Relaxed point defects in Rb2Ca2S3O12 (P213)

Each is one defect in a periodic cell, named by the atoms that it adds and removes. Nearby atoms may have rearranged, and its site needn't be the most stable one. Unless it was free, the lattice is the bulk crystal's, which may come from another functional.

One O vacancy (Ca8O47Rb8S12), relaxed in r2SCAN:
75
Lattice="10.6088 0 0 0 10.6088 0 10.6088 10.6088 10.6088" pbc="T T T"
S 2.356 3.919 0.05
O 5.74 7.945 0.056
O 0.997 3.387 0.293
Rb 0.532 0.518 0.393
O 8.397 2.372 0.68
O 3.556 10.457 0.913
O 7.565 10.735 0.854
O 9.032 8.011 0.966
Ca 9.624 4.318 1.074
S 10.471 7.741 1.146
O 2.973 4.352 1.322
O 10.704 6.347 1.577
Rb 3.274 7.281 1.812
Ca 7.001 8.717 1.851
O 7.834 5.282 2.124
O 11.043 8.664 2.151
S 3.992 10.702 2.307
O 4.42 12.107 2.46
O 5.649 4.417 2.611
O 5.119 9.806 2.655
O 6.088 6.788 2.841
S 6.655 5.431 3
O 10.102 3.366 3.151
O 13.487 10.404 3.228
Ca 3.67 3.466 3.39
O 10.615 11.635 3.467
Rb 7.325 12.457 3.496
O 7.859 9.46 3.848
S 10.785 12.993 4.027
Ca 11.582 9.618 4.225
O 12.216 13.337 4.153
O 7.062 5.214 4.408
O 13.766 5.429 4.471
O 12.72 7.588 4.587
Rb 9.996 5.801 4.894
S 8.264 9.18 5.238
O 15.492 13.226 5.229
S 13.522 6.597 5.34
O 9.677 8.732 5.271
O 10.16 13.066 5.37
O 14.81 7.197 5.749
O 7.412 8.121 5.824
Rb 15.342 10.022 5.758
O 8.09 10.414 6.037
O 12.4 10.354 6.246
Ca 16.837 16.788 6.349
O 6.926 13.12 6.505
O 12.763 16.774 6.54
S 16.091 13.403 6.578
O 15.844 14.783 7.06
Ca 8.975 12.242 7.208
Rb 12.648 13.716 7.152
O 8.128 15.975 7.36
O 15.424 12.448 7.493
S 11.975 10.047 7.676
O 10.63 10.729 7.889
O 9.776 14.323 8.009
O 10.292 16.688 8.068
S 9.234 15.67 8.286
O 16.448 17.765 8.411
O 12.939 10.827 8.558
Ca 12.295 17.62 8.671
Rb 19.155 19.232 8.696
O 15.961 9.483 8.824
O 18.927 11.558 9.332
S 15.759 18.712 9.314
O 14.32 18.392 9.388
Ca 14.888 11.469 9.535
O 12.898 15.685 9.737
O 19.359 15.748 9.682
O 13.794 13.478 10.029
Rb 16.45 15.269 10.147
O 16.877 12.42 10.3
O 11.162 18.599 10.458
S 18.237 11.924 10.588

One interstitial Ag atom (AgCa8O48Rb8S12, net moment 1 μB), relaxed in r2SCAN with the lattice free:
77
Lattice="10.6558 -0.0075 -0.0001 -0.0074 10.6166 0.0795 0.0004 0.0793 10.6632" pbc="T T T"
O 0.494 7.579 0.082
O 0.925 3.608 0.335
Rb 0.517 0.688 0.352
O 8.435 2.525 0.433
O 3.655 0.049 0.926
O 7.338 0.443 0.866
O 9.279 8.818 0.946
O 3.218 3.952 1.088
Ca 9.541 4.44 1.084
S 10.409 7.925 1.306
Ca 7.157 9.02 1.905
O 9.865 6.701 1.95
Rb 3.723 7.576 1.996
O 7.506 4.835 2.099
O 0.662 8.65 2.224
S 4.075 0.245 2.332
O 4.511 1.633 2.556
Ag 1.371 5.509 2.652
O 5.181 9.937 2.733
O 5.232 5.072 2.794
O 6.656 7.001 2.799
S 6.611 5.549 3.036
O 10.068 3.329 3.095
O 2.941 10.524 3.309
Ca 3.587 3.583 3.431
Rb 7.327 2.061 3.47
O 10.593 1.017 3.555
S 0.096 2.414 4.037
O 1.527 2.758 4.15
O 7.72 9.778 4.056
Ca 1.05 9.659 4.294
O 7.031 5.25 4.425
O 2.138 7.61 4.778
O 2.902 5.319 4.942
Rb 9.852 5.932 5.023
O 9.699 8.777 5.033
O 4.89 2.82 5.211
O 4.439 7.161 5.332
S 8.333 9.276 5.302
O 10.111 2.57 5.366
S 3.043 6.684 5.499
Rb 4.82 10.06 5.848
O 7.521 8.17 5.862
O 8.374 10.369 6.296
O 1.814 10.487 6.322
Ca 6.293 6.254 6.419
O 6.875 2.441 6.508
S 5.462 2.869 6.577
O 2.705 6.631 6.93
Rb 1.95 3.426 7.101
O 5.354 4.236 7.136
Ca 8.96 1.744 7.244
O 4.684 1.933 7.423
O 8.251 5.554 7.414
S 1.339 10.37 7.721
O 0.323 0.792 7.91
O 10.531 5.973 8.028
O 0.755 9.03 7.954
O 9.65 3.737 8.197
S 9.329 5.167 8.352
O 5.821 7.285 8.453
O 2.471 10.567 8.644
Rb 8.639 8.593 8.757
Ca 1.756 7.122 8.911
O 5.341 9.605 8.883
O 8.343 0.919 9.365
S 5.245 8.237 9.433
Ca 4.314 0.972 9.505
O 2.467 5.04 9.696
O 8.879 5.458 9.733
O 3.846 7.868 9.73
O 2.748 2.655 9.827
O 6.324 2.096 10.017
Rb 5.78 4.872 10.219
S 7.61 1.537 10.494
S 2.335 3.864 10.581
O 6.035 8.144 10.689
